Relaxed crystal structures

AgZr2(PO4)3 (R-3c), relaxed in r2SCAN+rVV10:
{"group": "R-3c", "cell": {"a": 8.86, "c": 22.703}, "sites": [["Ag", "6b", 0, 0, 0], ["Zr", "12c", 0, 0, 0.1446], ["P", "18e", 0.29, 0, 0.25], ["O", "36f", 0.0143, 0.199, 0.1948], ["O", "36f", 0.0244, 0.195, 0.9133]]}

CaZrV2O8 (I-4m2), relaxed in r2SCAN+rVV10:
{"group": "I-4m2", "cell": {"a": 6.986, "c": 6.135}, "sites": [["Ca", "2a", 0, 0, 0], ["Zr", "2c", 0, 0.5, 0.25], ["V", "2b", 0, 0, 0.5], ["V", "2d", 0, 0.5, 0.75], ["O", "8i", 0.1968, 0, 0.6652], ["O", "8i", 0.3212, 0, 0.0613]]}

LuVO4 (I41/amd), relaxed in r2SCAN+rVV10:
{"group": "I4_1/amd", "origin": 2, "cell": {"a": 6.991, "c": 6.203}, "sites": [["Lu", "4a", 0, 0.75, 0.125], ["V", "4b", 0, 0.25, 0.375], ["O", "16h", 0, 0.4374, 0.1994]]}

NaZr2(PO4)3 (R-3c), relaxed in r2SCAN+rVV10:
{"group": "R-3c", "cell": {"a": 8.841, "c": 22.532}, "sites": [["Na", "6b", 0, 0, 0], ["Zr", "12c", 0, 0, 0.1443], ["P", "18e", 0.2921, 0, 0.25], ["O", "36f", 0.0094, 0.1978, 0.1943], ["O", "36f", 0.0228, 0.1927, 0.9154]]}

BaZrTeO6 (P-31c), relaxed in r2SCAN+rVV10:
{"group": "P-31c", "cell": {"a": 5.443, "c": 11.214}, "sites": [["Ba", "2b", 0, 0, 0], ["Zr", "2c", "1/3", "2/3", 0.25], ["Te", "2d", "2/3", "1/3", 0.25], ["O", "12i", 0.0235, 0.3978, 0.6516]]}

BaZrTeO6 (P312), relaxed in r2SCAN+rVV10:
{"group": "P312", "cell": {"a": 5.439, "c": 5.618}, "sites": [["Ba", "1a", 0, 0, 0], ["Zr", "1d", "1/3", "2/3", 0.5], ["Te", "1f", "2/3", "1/3", 0.5], ["O", "6l", 0.9767, 0.6027, 0.6963]]}

ZrSiO4 (I41/amd), relaxed in r2SCAN+rVV10:
{"group": "I4_1/amd", "origin": 2, "cell": {"a": 6.607, "c": 5.985}, "sites": [["Zr", "4a", 0, 0.75, 0.125], ["Si", "4b", 0, 0.25, 0.375], ["O", "16h", 0, 0.0656, 0.196]]}

Cs2ZrTe3O12 (R-3m), relaxed in r2SCAN+rVV10:
{"group": "R-3m", "cell": {"a": 7.235, "c": 18.234}, "sites": [["Cs", "6c", 0, 0, 0.3743], ["Zr", "3a", 0, 0, 0], ["Te", "9d", 0.5, 0, 0.5], ["O", "18h", 0.1309, 0.8691, 0.1877], ["O", "18h", 0.1339, 0.8661, 0.9334]]}

CaZrV2O8 (C2/c), relaxed in r2SCAN+rVV10:
{"group": "C2/c", "cell": {"a": 12.459, "b": 13.961, "c": 9.295, "beta": 131.33}, "sites": [["Ca", "8f", 0.0625, 0.1251, 0.0002], ["Zr", "8f", 0.0634, 0.374, 0.5013], ["V", "8f", 0.18, 0.3789, 0.9924], ["V", "8f", 0.1955, 0.129, 0.5088], ["O", "8f", 0.0907, 0.2905, 0.0037], ["O", "8f", 0.0963, 0.4754, 0.0005], ["O", "8f", 0.1067, 0.0373, 0.4991], ["O", "8f", 0.1071, 0.2283, 0.4949], ["O", "8f", 0.1207, 0.3774, 0.2994], ["O", "8f", 0.1452, 0.1275, 0.8244], ["O", "8f", 0.1628, 0.3758, 0.7934], ["O", "8f", 0.2017, 0.1234, 0.3313]]}
